Relaxed surfaces of Hg4Zn3MgS8 (P-4)

Miller indices refer to the conventional cell with roughly a = 5.7 Å, c = 11.2 Å. A slab's termination, or an adsorbate's site, needn't be the most stable one. Unless it was free, the lattice is the bulk crystal's, which may come from another functional.

A (110) slab (12 Hg, 3 Mg, 24 S and 9 Zn atoms), relaxed in r2SCAN+rVV10 with the first 16 atoms held:
48
Lattice="8.0313 0 0 0 11.2163 0 0 0 24.633" pbc="T T F"
S 1.875 4.23 11.18
S 5.945 9.749 11.176
Hg 0 0 11.317
Mg 4.016 0 11.317
Zn 0 5.608 11.317
Hg 4.016 5.608 11.317
S 6.156 4.23 11.453
S 2.086 9.749 11.457
S 4.157 1.467 13.246
S 0.136 6.986 13.191
Hg 2.008 2.851 13.324
Zn 6.023 2.853 13.324
Zn 2.008 8.364 13.324
Hg 6.023 8.365 13.324
S 7.89 1.467 13.403
S 3.879 6.986 13.457
S 5.877 4.217 7.03
S 1.96 9.71 6.985
S 2.181 4.116 7.301
S 6.123 9.602 7.281
Hg 0.012 5.186 7.703
Hg 4.04 10.808 7.739
Mg 0.032 10.903 7.68
Zn 4.047 5.293 7.809
S 0.115 1.504 9.225
Hg 5.99 2.946 9.224
S 4.113 7.055 9.216
Zn 6.044 8.388 9.244
Hg 1.94 8.494 9.188
Zn 2.017 2.873 9.252
S 3.889 1.481 9.398
S 7.908 7.008 9.467
S 5.897 4.24 15.176
S 1.931 9.766 15.174
Mg 0.019 0.026 15.401
S 2.105 4.298 15.441
Zn 4.038 5.625 15.378
Hg 7.956 5.71 15.436
S 6.057 9.834 15.444
Hg 3.927 0.105 15.45
Zn 6.029 8.061 16.83
Hg 6.047 2.401 16.944
Zn 2.048 2.542 16.852
Hg 2.038 7.92 16.942
S 4.197 6.845 17.344
S 0.192 1.392 17.41
S 3.875 1.44 17.598
S 7.877 7.016 17.607

A (102) slab (12 Hg, 3 Mg, 24 S and 9 Zn atoms), relaxed in r2SCAN+rVV10 with the first 16 atoms held:
48
Lattice="5.679 0 0 0 15.9627 0 0 0 24.5282" pbc="T T F"
S 4.104 1.831 11.15
Hg 0 3.841 11.227
S 4.303 5.992 11.165
S 4.45 9.842 11.246
Zn 0 11.822 11.227
Hg 0 15.78 11.194
Zn 0 7.865 11.262
S 4.257 13.665 11.344
S 1.422 11.915 13.072
Mg 2.839 1.82 13.223
S 1.229 7.825 13.238
Hg 2.839 9.801 13.223
Zn 2.839 13.758 13.188
S 1.575 15.711 13.208
Hg 2.839 5.844 13.256
S 1.376 3.751 13.378
S 4.256 10.104 6.997
S 4.109 5.881 7.057
S 4.42 13.873 7.053
S 4.15 1.67 7.211
Hg 5.276 3.814 7.684
Hg 5.277 7.96 7.668
Zn 5.353 11.934 7.724
Zn 5.359 15.811 7.74
Zn 2.874 1.821 9.134
Hg 2.922 9.874 9.144
Hg 2.958 13.823 9.1
S 1.468 15.916 9.123
S 1.61 3.777 9.22
Mg 2.866 5.862 9.154
S 1.293 11.871 9.296
S 1.424 7.813 9.403
S 4.353 1.918 15.142
S 4.162 13.751 15.111
S 4.472 5.808 15.234
Zn 0.028 3.822 15.324
Zn 0.017 7.801 15.274
S 4.283 9.668 15.313
Hg 0.121 11.766 15.304
Hg 0.109 15.739 15.341
Hg 2.457 5.819 16.727
Zn 2.488 9.757 16.694
Hg 2.473 1.768 16.789
Mg 2.549 13.705 16.865
S 1.283 7.933 17.201
S 1.182 3.805 17.33
S 1.497 11.651 17.406
S 1.356 15.651 17.535

A (100) slab (8 Hg, 2 Mg, 16 S and 6 Zn atoms), relaxed in r2SCAN+rVV10 with the first 12 atoms held:
32
Lattice="5.679 0 0 0 11.2163 0 0 0 25.6779" pbc="T T F"
S 4.303 1.467 11.264
S 1.229 4.23 11.417
S 1.575 9.749 11.463
S 4.257 6.986 11.61
Hg 0 0 12.839
Hg 2.839 2.851 12.839
Zn 0 5.608 12.839
Zn 2.839 8.364 12.839
S 1.422 6.986 14.068
S 4.104 9.749 14.215
S 4.45 4.23 14.261
S 1.376 1.467 14.414
Hg 2.878 2.8 8.292
S 1.311 6.885 8.336
Zn 2.791 8.419 8.288
S 4.6 4.35 8.501
S 4.26 9.952 8.451
S 1.158 1.277 8.635
Mg 2.81 0.01 9.981
Zn 0.006 2.849 9.978
Hg 2.856 5.615 9.978
Hg 5.649 8.388 9.976
Mg 2.852 0.008 15.705
Zn 5.652 2.84 15.683
Hg 2.808 5.592 15.709
Hg 0.033 8.385 15.703
S 4.1 1.677 17.04
S 1.389 4.005 17.166
S 1.709 9.653 17.247
S 4.152 7.106 17.332
Hg 0.061 0.07 17.403
Zn 5.605 5.547 17.36

A (101) slab (12 Hg, 3 Mg, 24 S and 9 Zn atoms), relaxed in r2SCAN+rVV10 with the first 24 atoms held:
48
Lattice="5.679 0 0 0 12.5721 0 0 0 30.1619" pbc="T T F"
S 1.422 5.677 11.412
S 4.303 12.027 11.484
Hg 2.839 3.721 12.227
Hg 0 10.007 12.227
S 4.104 8.077 12.791
S 1.229 1.851 12.869
Hg 0 6.181 13.472
Hg 2.839 12.55 13.514
S 4.257 4.223 14.285
S 1.376 10.604 14.294
Zn 0 2.438 14.76
Mg 2.839 8.724 14.76
S 4.45 0.567 15.406
S 1.575 6.754 15.403
Zn 2.839 4.897 16.005
Zn 0 11.269 16.048
S 1.422 3.112 16.479
S 4.303 9.462 16.551
Hg 2.839 1.156 17.293
Hg 0 7.442 17.293
S 4.104 5.512 17.858
S 1.229 11.858 17.935
Hg 0 3.615 18.539
Hg 2.839 9.985 18.581
Hg 4.033 2.064 7.066
S 3.988 10.579 7.657
Hg 5.573 12.239 8.154
Hg 5.201 8.767 8.917
S 4.054 6.628 9.094
S 1.558 0.9 9.235
Mg 2.773 11.397 9.684
Zn 5.284 5.078 10.19
S 4.311 3.068 10.253
S 1.564 9.344 10.289
Zn 2.835 7.456 10.894
Zn 5.678 1.365 10.977
S 1.373 7.943 19.289
S 4.265 1.629 19.362
Mg 2.78 6.018 19.892
Zn 0.036 12.462 19.874
S 4.58 10.541 20.432
Zn 2.459 2.144 20.641
S 1.439 4.13 20.598
Zn 5.646 8.571 20.986
S 1.346 0.468 21.705
S 3.793 7.351 21.834
Hg 2.393 10.872 21.824
S 2.197 8.532 22.57
